Relaxed surfaces of CaLa2O2 (I4/mmm)

Miller indices refer to the conventional cell with roughly a = 4.2 Å, c = 17.6 Å. A slab's termination, or an adsorbate's site, needn't be the most stable one. Unless it was free, the lattice is the bulk crystal's, which may come from another functional.

A (001) slab (1 Ca, 2 La and 2 O atoms, net moment 1.2 μB), relaxed in RPBE with the first atom held:
5
Lattice="4.202 0 0 0 4.202 0 0 0 21.3017" pbc="T T F"
La 2.101 2.101 10.145
La 0 0 7.825
O 2.101 0 8.914
O 0 2.101 8.914
Ca 0 0 13.214

A (001) slab (2 Ca, 4 La and 4 O atoms, net moment 0.3 μB), relaxed in RPBE with the first 8 atoms held:
10
Lattice="4.202 4.202 0 -4.202 4.202 0 0 0 21.3017" pbc="T T F"
La 0 0 6.575
La 0 4.202 6.575
O 0 2.101 7.664
O -2.101 4.202 7.664
O 2.101 4.202 7.664
O 0 6.303 7.664
La -2.101 2.101 8.895
La 2.101 2.101 8.895
Ca 0.02 0.02 11.941
Ca -0.009 4.193 11.936
